Relaxed structures from a DFT study of these cases:
- solid Ru(cod)(C7H7F) (C7H7F has SMILES Cc1ccc(F)cc1); molecular crystal, 4 formula units per primitive cell, an ordered model of a disordered crystal
- gaseous Ru(cod)(C7H7F) (C7H7F has SMILES Cc1ccc(F)cc1); 4 formula units per primitive cell, an ordered model of a disordered crystal

They can include metastable forms, forms that only their symmetry keeps from distorting, and reference structures, such as a clean host or a free molecule. Many lattices were held, and may come from another functional.

The crystal (RuC15H19F), relaxed in rev-vdW-DF2 with the lattice free:
{"group": "P2_1/c", "cell": {"a": 12.752, "b": 8.295, "c": 12.188, "beta": 109.95}, "sites": [["C", "4e", 0.0307, 0.6629, 0.6811], ["C", "4e", 0.116, 0.6478, 0.5208], ["C", "4e", 0.1293, 0.639, 0.642], ["C", "4e", 0.1506, 0.0292, 0.6064], ["C", "4e", 0.1799, 0.0279, 0.5028], ["C", "4e", 0.2034, 0.1444, 0.7069], ["C", "4e", 0.2065, 0.6149, 0.4792], ["C", "4e", 0.2379, 0.6169, 0.7244], ["C", "4e", 0.2643, 0.1463, 0.485], ["C", "4e", 0.3108, 0.5812, 0.5635], ["C", "4e", 0.3306, 0.592, 0.6848], ["C", "4e", 0.3318, 0.1388, 0.7498], ["C", "4e", 0.3742, 0.5242, 0.2241], ["C", "4e", 0.3827, 0.0754, 0.5255], ["C", "4e", 0.3994, 0.5519, 0.1196], ["F", "4e", 0.399, 0.5484, 0.5274], ["H", "4e", 0.0007, 0.045, 0.8014], ["H", "4e", 0.0335, 0.6769, 0.4581], ["H", "4e", 0.0381, 0.2246, 0.8859], ["H", "4e", 0.0533, 0.7328, 0.7627], ["H", "4e", 0.0646, 0.506, 0.0963], ["H", "4e", 0.1142, 0.5106, 0.9221], ["H", "4e", 0.1724, 0.2304, 0.1831], ["H", "4e", 0.175, 0.1094, 0.7795], ["H", "4e", 0.1959, 0.6099, 0.3864], ["H", "4e", 0.2389, 0.1776, 0.3919], ["H", "4e", 0.2512, 0.6168, 0.818], ["H", "4e", 0.262, 0.2396, 0.0309], ["H", "4e", 0.3652, 0.2364, 0.7093], ["H", "4e", 0.3656, 0.161, 0.8446], ["H", "4e", 0.3972, 0.0174, 0.4504], ["H", "4e", 0.4153, 0.5751, 0.7461], ["H", "4e", 0.4234, 0.5919, 0.3022], ["H", "4e", 0.4466, 0.1725, 0.5544], ["H", "4e", 0.4666, 0.6383, 0.1254], ["Ru", "4e", 0.2504, 0.6785, 0.1079]]}

A free molecule (15 C, 1 F, 19 H and 1 Ru atoms), relaxed in rev-vdW-DF2:
36
pbc="F F F"
H 2.686 -3.262 1.592
H 1.559 -2.257 2.538
H 0.948 -3.301 1.228
H -2.305 2.692 -1.436
H -1.23 1.904 -2.597
H -1.799 1.718 2.499
H -2.651 1.725 0.963
H -2.813 0.204 -2.367
H -3.199 0.593 -0.697
H -3.011 -0.544 1.653
H -1.473 -0.594 2.525
H 0.317 2.679 -0.946
H 0.221 2.211 1.409
H -1.28 -1.429 -1.659
H -1.029 -2.02 0.651
H 2.852 1.819 0.329
H 1.799 -0.89 -2.888
H 2.556 -0.041 2.038
H 1.264 -2.678 -1.16
F 2.685 1.517 -2.26
C 1.776 -2.643 1.531
C -1.617 1.831 -1.566
C -1.791 1.278 1.489
C -2.359 0.495 -1.405
C -1.943 -0.248 1.588
C -0.429 1.938 -0.626
C -0.494 1.665 0.78
C -1.417 -0.613 -0.938
C -1.251 -0.963 0.44
C 2.557 0.814 0.019
C 1.934 -0.708 -1.821
C 2.374 -0.237 0.979
C 1.67 -1.716 -0.836
C 2.416 0.525 -1.359
C 1.971 -1.523 0.549
Ru 0.504 0.058 -0.237
